Relaxed point defects in LiRu2O6 (P42/mnm)

Each is one defect in a periodic cell, named by the atoms that it adds and removes. Nearby atoms may have rearranged, and its site needn't be the most stable one. Unless it was free, the lattice is the bulk crystal's, which may come from another functional.

One O vacancy (Li10O59Ru20, net moment 0.1 μB), relaxed in r2SCAN:
89
Lattice="-4.6032 0 -8.8196 -4.6032 -9.2064 0 -9.2064 4.6032 0" pbc="T T T"
O -10.673 -6.081 -8.755
O -15.291 -6.044 -8.781
Li -18.381 -4.605 -8.781
Li -13.81 -4.637 -8.812
O -10.656 -1.495 -8.795
O -6.128 -1.512 -8.811
Li -9.205 -0.013 -8.8
O -7.709 1.43 -8.766
O -12.338 1.481 -8.796
Ru -16.013 -2.185 -7.462
Ru -6.983 -2.425 -7.37
Ru -11.527 -2.33 -7.305
O -14.755 0.967 -7.26
Ru -11.494 2.298 -7.266
Ru -11.565 -6.876 -7.246
O -12.913 -5.566 -7.226
O -15.037 -3.674 -7.152
O -10.214 -3.702 -7.197
O -8.27 -1.047 -7.239
O -12.824 -0.941 -7.247
O -10.164 0.941 -7.24
O -12.91 3.645 -7.193
O -10.048 -8.249 -7.134
O -8.313 -5.851 -7.144
O -7.882 -3.418 -6.055
O -12.57 -3.251 -6.013
O -10.562 -1.378 -5.962
O -15.156 -1.325 -6.011
O -7.863 1.294 -5.972
O -10.623 -5.953 -5.901
Ru -13.863 -4.612 -5.855
O -6.093 -1.451 -5.86
Ru -4.833 -0.224 -5.884
Ru -13.791 0.014 -5.917
Ru -9.219 -0.049 -5.923
O -12.459 1.352 -5.948
O -10.555 3.242 -5.924
Ru -9.262 -4.673 -5.841
Li -11.533 -2.309 -4.464
O -3.707 -0.722 -4.497
O -8.385 -5.499 -4.362
O -12.986 -5.429 -4.388
O -14.69 -3.768 -4.364
O -10.029 -3.772 -4.372
O -5.466 -3.784 -4.415
Li -6.994 -2.387 -4.354
O -8.368 -0.857 -4.409
O -12.989 -0.845 -4.407
O -10.03 0.826 -4.415
O -5.48 0.826 -4.405
Li -11.474 2.277 -4.41
Li -6.936 2.286 -4.369
Li -6.737 -6.735 -4.311
Ru -4.613 -4.593 -2.891
O -12.47 -3.263 -2.888
O -3.279 -3.237 -2.88
O -10.525 -1.334 -2.871
Ru -9.174 0.026 -2.895
Ru -4.598 0.058 -2.867
O -7.857 -7.84 -2.817
O -10.545 -5.943 -2.799
O -5.938 -5.942 -2.784
Ru -13.833 -4.624 -2.848
Ru -9.179 -4.621 -2.833
O -7.844 -3.274 -2.823
O -5.913 -1.33 -2.837
O -7.847 1.357 -2.835
O -10.565 3.254 -2.848
Ru -11.515 -2.302 -1.652
O -3.62 -5.543 -1.592
O -10.154 -3.627 -1.567
O -5.551 -3.636 -1.558
Ru -2.327 -2.311 -1.552
O -8.226 -0.945 -1.571
O -3.644 -0.95 -1.566
O -10.174 0.962 -1.584
O -5.549 -8.264 -1.52
Ru -6.884 -6.918 -1.459
O -8.243 -5.569 -1.511
Ru -6.885 -2.288 -1.515
O -5.554 0.961 -1.52
Ru -6.9 2.314 -1.481
O -8.255 3.646 -1.537
O -12.279 -3.07 -0.108
Li -4.69 -4.613 -0.007
O -3.181 -3.224 -0.049
O -7.762 -3.13 -0.004
O -10.613 -1.384 -0.036
Li -9.12 0.07 -0.001
